Relaxed crystal structures

NaBa2Ta3O9 (P-3m1), relaxed in r2SCAN+rVV10:
{"group": "P-3m1", "cell": {"a": 5.708, "c": 6.996}, "sites": [["Na", "1a", 0, 0, 0], ["Ba", "2d", "1/3", "2/3", 0.3284], ["Ta", "1b", 0, 0, 0.5], ["Ta", "2d", "1/3", "2/3", 0.8365], ["O", "3e", 0.5, 0, 0], ["O", "6i", 0.167, 0.833, 0.6664]]}

Ba2AuInO4 (P4/mmm), relaxed in r2SCAN+rVV10:
{"group": "P4/mmm", "cell": {"a": 4.139, "c": 8.502}, "sites": [["Ba", "2g", 0, 0, 0.2745], ["Au", "1c", 0.5, 0.5, 0], ["In", "1d", 0.5, 0.5, 0.5], ["O", "2e", 0, 0.5, 0.5], ["O", "2h", 0.5, 0.5, 0.2345]]}

BaSnO2 (P21/c), relaxed in r2SCAN+rVV10:
{"group": "P2_1/c", "cell": {"a": 5.227, "b": 10.92, "c": 5.439, "beta": 92.56}, "sites": [["Ba", "4e", 0.0146, 0.1263, 0.2403], ["Sn", "4e", 0.4886, 0.6268, 0.7546], ["O", "4e", 0.1201, 0.1271, 0.7328], ["O", "4e", 0.4489, 0.6979, 0.1058]]}
